Relaxed structures: Pa-3 PtAs2(100) on F-43m CdS(100)

1 cell of PtAs2(100) on 2 of CdS(100), with [001] along [001]; the film is strained by −2.2% and −2.2% in the plane and +1.4% along its normal. The learned potential PET-MAD placed the film on the substrate, for up to three pairs of terminations. DFT then relaxed up to 6 Å on each side of the interface, with the rest of the substrate held and the rest of the film rigid, and the same atoms of each slab alone.

The interface (32 As, 16 Cd, 16 Pt and 16 S atoms), relaxed in r2SCAN+rVV10:
80
Lattice="4.1451 4.1451 0 -4.1451 4.1451 0 0 0 60.48" pbc="T T F"
S 1.972 4.136 6.516
Cd 2.097 2.537 8.274
Cd 2.101 5.748 8.263
S 0.008 2.068 9.677
S 0.016 6.221 9.674
Cd -0.021 4.146 11.146
Cd -4.126 4.144 11.151
S -2.072 4.145 12.604
S 2.072 4.145 12.604
Cd -2.072 2.072 14.069
Cd 2.073 2.073 14.069
S 0 2.072 15.535
S 0 6.218 15.535
Cd 0 0 17
Cd 0 4.145 17
S -2.072 4.145 18.466
S 2.072 4.145 18.466
Cd -2.072 2.072 19.932
Cd 2.072 2.072 19.932
S 0 2.072 21.397
S 0 6.218 21.397
Cd 0 0 22.863
Cd 0 4.145 22.863
S -2.072 4.145 24.328
S 2.072 4.145 24.328
Cd -2.054 6.211 25.729
Cd 2.048 6.213 25.847
S 0.072 2.164 27.204
S -0.086 6.3 27.286
Cd -3.958 4.324 28.748
Cd -0.028 4.264 28.786
S -2.028 2.999 29.722
As 1.128 4.388 31.208
As 0.12 1.236 31.26
Pt -1.952 2.309 32.03
Pt 2.154 2.327 32.093
As -0.809 4.381 32.665
As 0.099 7.588 32.663
As 1.228 2.272 34.32
As 2.205 5.496 34.269
Pt 0.122 0.208 35.005
Pt 0.14 4.37 34.996
As -1.937 3.245 35.722
As -0.981 6.431 35.729
As 0.137 1.176 37.308
As 1.089 4.375 37.307
Pt -1.934 2.296 38.034
Pt 2.212 2.296 38.034
As -0.811 4.362 38.759
As 0.141 7.564 38.758
As 1.26 2.291 40.347
As 2.211 5.489 40.348
Pt 0.136 0.224 41.073
Pt 0.137 4.368 41.075
As -1.938 3.247 41.798
As -0.985 6.449 41.8
As 0.137 1.176 43.389
As 1.089 4.375 43.388
Pt -1.934 2.296 44.115
Pt 2.212 2.296 44.115
As -0.811 4.362 44.84
As 0.141 7.564 44.838
As 1.26 2.291 46.427
As 2.211 5.489 46.428
Pt 0.136 0.224 47.153
Pt 0.137 4.368 47.155
As -1.938 3.247 47.878
As -0.985 6.449 47.88
As 0.131 1.187 49.469
As 1.096 4.365 49.47
Pt -1.944 2.287 50.19
Pt 2.198 2.292 50.19
As -0.827 4.356 50.888
As 0.122 7.556 50.889
As 1.275 2.301 52.585
As 2.211 5.514 52.585
Pt 0.163 0.182 53.108
Pt 0.091 4.404 53.106
As -1.917 3.332 53.973
As -0.905 6.465 53.971

The strained slab of Pa-3 PtAs2(100) alone (32 As and 16 Pt atoms), relaxed in r2SCAN+rVV10:
48
Lattice="4.1451 4.1451 0 -4.1451 4.1451 0 0 0 35.84" pbc="T T F"
As 0.243 1.364 6.535
As 1.237 4.515 6.535
Pt -1.845 2.356 7.441
Pt 2.228 2.427 7.441
As -0.726 4.467 7.945
As 0.195 7.691 7.946
As 1.231 2.307 9.615
As 2.18 5.503 9.615
Pt 0.129 0.245 10.321
Pt 0.119 4.402 10.32
As -1.946 3.28 11.047
As -0.992 6.47 11.048
As 0.127 1.205 12.635
As 1.079 4.404 12.634
Pt -1.944 2.325 13.361
Pt 2.202 2.325 13.361
As -0.821 4.391 14.086
As 0.131 7.593 14.085
As 1.25 2.32 15.673
As 2.2 5.518 15.675
Pt 0.126 0.253 16.4
Pt 0.127 4.397 16.402
As -1.948 3.276 17.125
As -0.995 6.478 17.127
As 0.127 1.205 18.716
As 1.079 4.404 18.715
Pt -1.944 2.325 19.442
Pt 2.202 2.325 19.442
As -0.821 4.391 20.166
As 0.131 7.593 20.165
As 1.25 2.32 21.754
As 2.2 5.518 21.755
Pt 0.126 0.253 22.48
Pt 0.127 4.397 22.482
As -1.948 3.276 23.205
As -0.995 6.478 23.207
As 0.121 1.216 24.796
As 1.086 4.394 24.797
Pt -1.955 2.316 25.517
Pt 2.188 2.321 25.517
As -0.837 4.386 26.215
As 0.112 7.585 26.216
As 1.265 2.33 27.912
As 2.201 5.543 27.912
Pt 0.153 0.211 28.435
Pt 0.081 4.434 28.433
As -1.927 3.361 29.3
As -0.916 6.494 29.298

The interface (32 As, 16 Cd, 16 Pt and 16 S atoms), relaxed in r2SCAN+rVV10:
80
Lattice="4.1451 4.1451 0 -4.1451 4.1451 0 0 0 60.48" pbc="T T F"
Cd 0.002 8.282 7.498
S -1.817 4.143 7.698
S 1.823 4.144 7.702
Cd -2.072 2.071 9.192
Cd -2.072 6.214 9.189
S 0.001 2.061 10.674
S 0 6.23 10.674
Cd 0 0 12.124
Cd 0 4.145 12.124
S -2.072 4.145 13.589
S 2.072 4.145 13.589
Cd -2.072 2.072 15.055
Cd 2.073 2.073 15.055
S 0 2.072 16.52
S 0 6.218 16.52
Cd 0 0 17.986
Cd 0 4.145 17.986
S -2.072 4.145 19.451
S 2.072 4.145 19.451
Cd -2.072 2.072 20.917
Cd 2.072 2.072 20.917
S 0 2.072 22.382
S 0 6.218 22.382
Cd 0 0 23.848
Cd 0 4.145 23.848
S 2.057 4.008 25.339
S -2.063 4.199 25.272
Cd -2.012 2.06 26.568
Cd -2.118 6.045 26.996
S 0.11 6.595 28.04
S -0.183 2.051 28.356
Cd 0.635 4.331 28.689
As -2.301 4.638 30.209
As 2.707 3.703 30.279
Pt -0.255 1.558 30.993
Pt -0.339 5.772 31.089
As -2.348 2.729 31.64
As 0.829 3.674 31.738
As -0.281 0.641 33.255
As -1.256 5.716 33.306
Pt -2.351 3.65 33.99
Pt 1.788 3.669 34.014
As -0.278 2.537 34.723
As 0.675 5.738 34.728
As 2.75 3.658 36.308
As -2.347 4.604 36.309
Pt -0.273 1.579 37.035
Pt -0.272 5.724 37.035
As -2.343 2.702 37.759
As 0.851 3.645 37.76
As -0.273 0.627 39.349
As -1.224 5.719 39.347
Pt -2.348 3.652 40.074
Pt 1.798 3.651 40.076
As -0.277 2.53 40.798
As 0.676 5.732 40.8
As 2.75 3.658 42.388
As -2.347 4.604 42.389
Pt -0.273 1.579 43.115
Pt -0.272 5.724 43.115
As -2.343 2.702 43.839
As 0.851 3.645 43.84
As -0.273 0.627 45.429
As -1.224 5.719 45.428
Pt -2.348 3.652 46.154
Pt 1.798 3.651 46.156
As -0.277 2.53 46.879
As 0.676 5.732 46.881
As 2.757 3.648 48.47
As -2.353 4.615 48.469
Pt -0.283 1.571 49.191
Pt -0.286 5.72 49.191
As -2.362 2.694 49.889
As 0.834 3.64 49.889
As -0.273 0.652 51.586
As -1.209 5.73 51.585
Pt -2.321 3.61 52.108
Pt 1.752 3.688 52.106
As -0.255 2.615 52.974
As 0.756 5.748 52.972
